Relaxed point defects in Ba3TiO5 (P4/ncc)

Each is one defect in a periodic cell, named by the atoms that it adds and removes. Nearby atoms may have rearranged, and its site needn't be the most stable one. Unless it was free, the lattice is the bulk crystal's, which may come from another functional.

O in place of one Ti atom (Ba24O41Ti7, charge -4), relaxed in r2SCAN:
72
Lattice="7.3535 7.3535 0 -7.3535 7.3535 0 0 0 11.9098" pbc="T T T"
Ba -4.304 7.299 0.136
O -1.707 1.71 0.491
O 2.63 2.681 1.122
O -2.632 4.692 1.074
O 0.852 6.086 1.098
O 2.604 10.151 1.127
O -2.602 11.919 1.146
O -0.79 8.401 1.16
O -0.718 1.146 1.439
O 1.085 13.505 1.467
O 3.695 7.33 2.662
Ba -2.361 2.376 2.944
Ba -1.319 5.996 2.901
O -3.618 7.356 2.916
Ba 1.372 8.675 2.902
Ba -2.294 9.668 2.921
Ba -1.218 13.42 2.858
Ba 2.378 4.974 2.967
Ba -6.037 8.595 2.999
Ba 2.395 12.273 3.065
O 0.038 3.707 3.366
O 0.015 10.968 3.38
O 4.585 4.818 4.797
O 1.26 6.534 4.812
O -1.098 8.164 4.797
O 6.243 8.202 4.819
O -4.511 9.877 4.788
O -2.702 4.74 4.914
O -6.174 6.445 4.93
O 2.824 9.816 4.906
Ba -3.613 7.324 5.865
Ti 0.05 7.317 5.916
Ti -3.641 11.018 5.893
Ba -0.034 3.612 6.014
Ba 3.746 7.339 5.964
Ba 0.036 11.01 6.001
Ti 3.724 10.963 6.002
Ti -0.003 14.691 5.974
O 2.546 4.554 6.966
O -0.812 6.139 7.002
O -2.484 10.09 6.951
O -0.889 13.524 7.039
O 0.856 1.136 7.071
O -2.507 2.706 7.091
O 0.844 8.471 7.071
O 2.582 11.862 7.096
O -3.622 7.325 8.503
O 3.643 7.296 8.572
Ba -4.928 9.698 8.85
Ba -2.34 4.985 8.945
Ba 1.331 5.987 8.929
Ba 2.341 9.669 8.949
Ba -2.378 12.306 8.866
Ba -6.067 6.118 8.974
Ba -1.328 8.663 8.962
O 0.023 3.71 9.111
O 0.032 10.97 9.094
Ba 6.127 8.565 9.292
O -6.121 8.402 10.502
O 4.431 10.138 10.507
O 6.076 6.198 10.624
O -1.001 6.486 10.648
O 2.748 4.68 10.795
O 1.314 8.088 10.843
O -2.708 9.93 10.76
O -4.71 4.842 10.866
Ba 0.173 3.387 11.808
Ba -0.001 11.604 11.808
Ti -3.689 3.706 11.889
Ba 3.86 7.211 11.878
Ti 0.058 7.291 11.891
Ti -3.639 10.969 11.893

Ti in place of one Ba atom (Ba23O40Ti9, charge +2), loosely relaxed in r2SCAN:
72
Lattice="7.3535 7.3535 0 -7.3535 7.3535 0 0 0 11.9098" pbc="T T T"
Ti -3.685 3.752 0.039
Ti -0.065 7.269 0.047
Ti -3.628 11.037 0.062
O 6.26 8.299 0.978
O 0.805 13.366 0.972
O 0.742 6.014 1.112
O 2.529 10.167 1.091
O -2.476 11.986 1.066
O -2.677 4.748 1.199
O -1.059 8.223 1.271
O 2.682 2.851 1.421
O 3.698 7.431 2.648
O -4.754 7.729 2.829
Ba 2.537 5.274 2.925
Ti 1.965 2.037 2.977
Ba -1.266 6.014 2.982
Ba 1.391 8.733 2.973
Ba 5.071 9.618 2.974
Ba -2.092 9.864 3.025
Ba 2.252 12.429 2.981
Ba -1.149 13.535 2.976
O 0.343 2.8 3.153
O 0.073 11.019 3.301
O -4.514 10.063 4.521
O 0.923 6.323 4.705
O -2.675 4.731 4.76
O -1.336 8.062 4.82
O 4.651 4.877 4.903
O 6.048 8.156 4.949
O 2.821 9.87 4.859
O 0.946 13.567 5.019
Ti -3.615 3.667 5.917
Ti 3.688 3.724 5.893
Ti -0.074 7.295 5.911
Ba -0.002 3.644 6.048
Ba -3.802 7.314 6.041
Ti 7.307 7.371 5.983
Ba 0.065 11.137 6.049
Ba 3.68 7.393 6.074
O 1.01 1.196 6.929
O 2.542 4.596 6.979
O 0.873 8.449 6.959
O -2.631 10.116 7.007
O 2.657 11.974 7.04
O -2.518 2.78 7.06
O -0.86 6.188 7.106
O -0.91 13.736 7.248
O -3.688 7.378 8.701
O 3.645 7.376 8.762
Ba -1.311 1.34 8.932
Ba -2.369 4.973 8.927
Ba 4.996 4.998 8.934
Ba -6.027 6.038 8.934
Ba -1.331 8.657 8.895
Ba -4.977 9.721 8.931
Ba 2.332 9.695 8.934
Ba 1.31 6.027 8.974
O 0.002 11.004 9.106
O 0.047 3.662 9.155
O 6.344 6.471 10.628
O 2.786 4.723 10.843
O -4.578 4.81 10.776
O -1.155 6.471 10.754
O -6.154 8.345 10.916
O 1.064 8.254 10.914
O -2.758 9.875 10.9
O 4.663 10.025 10.859
Ba -0.028 3.551 11.807
Ba -3.711 7.339 11.826
Ba 3.794 7.433 11.823
Ba 0.035 11.017 11.792
Ti 0.024 14.654 11.881

Ti in place of one Ba atom (Ba23O40Ti9, charge +1, atomic moments summing to 0.8 μB), loosely relaxed in r2SCAN:
72
Lattice="7.3535 7.3535 0 -7.3535 7.3535 0 0 0 11.9098" pbc="T T T"
Ti -3.675 3.752 0.033
Ti -0.064 7.29 0.042
Ba -3.728 7.389 0.026
Ti -3.669 11.013 0.053
O 6.282 8.342 0.978
O 0.806 13.398 0.999
O 0.767 6.052 1.099
O 2.512 10.199 1.085
O -2.529 11.936 1.12
O -2.603 4.671 1.202
O 2.557 2.779 1.256
O -1.032 8.266 1.265
O 3.694 7.424 2.633
O -4.34 7.773 2.801
Ba 2.51 5.178 2.912
Ti 1.909 1.954 2.978
Ba -2.242 2.28 2.977
Ba -5.073 5.116 2.976
Ba -1.263 6.023 2.987
Ba 1.4 8.748 2.975
Ba -2.189 9.835 3.042
Ba -1.188 13.509 2.972
O 0.392 3.097 3.165
O 0.065 11.026 3.311
O 0.97 6.356 4.716
O -4.599 9.946 4.696
O -2.743 4.798 4.759
O 4.598 4.825 4.842
O -1.3 8.087 4.836
O 6.062 8.155 4.933
O 2.856 9.855 4.86
O 0.979 13.601 4.998
Ti -3.613 3.678 5.921
Ti 3.665 3.691 5.905
Ti -0.055 7.297 5.918
Ba 0.057 3.63 5.969
Ba -3.804 7.353 5.974
Ba 3.673 7.372 6.04
Ti 7.3 7.358 5.984
Ba 0.059 11.122 6.023
O 0.938 1.175 6.994
O -2.468 2.821 7.04
O 2.534 4.591 7.002
O 0.886 8.454 6.968
O -2.602 10.134 7.024
O -0.829 6.17 7.102
O 2.621 11.913 7.063
O -0.924 13.679 7.205
O -3.692 7.376 8.626
O 3.637 7.374 8.713
Ba -1.323 1.338 8.927
Ba -2.361 4.992 8.926
Ba 4.994 4.993 8.936
Ba -6.023 6.03 8.934
Ba -1.348 8.654 8.894
Ba -4.989 9.711 8.934
Ba 2.321 9.693 8.936
Ba 1.303 6.008 8.98
O 0.038 3.656 9.21
O -0.003 11.001 9.158
O 6.301 6.457 10.665
O 2.8 4.748 10.825
O -4.545 4.86 10.799
O -1.17 6.498 10.759
O 4.601 9.991 10.827
O -6.171 8.283 10.862
O 1.068 8.269 10.908
O -2.773 9.859 10.886
Ba 3.776 7.428 11.848
Ba 0.016 11.016 11.825
Ba -0.001 3.556 11.862
Ti 0.01 14.655 11.878
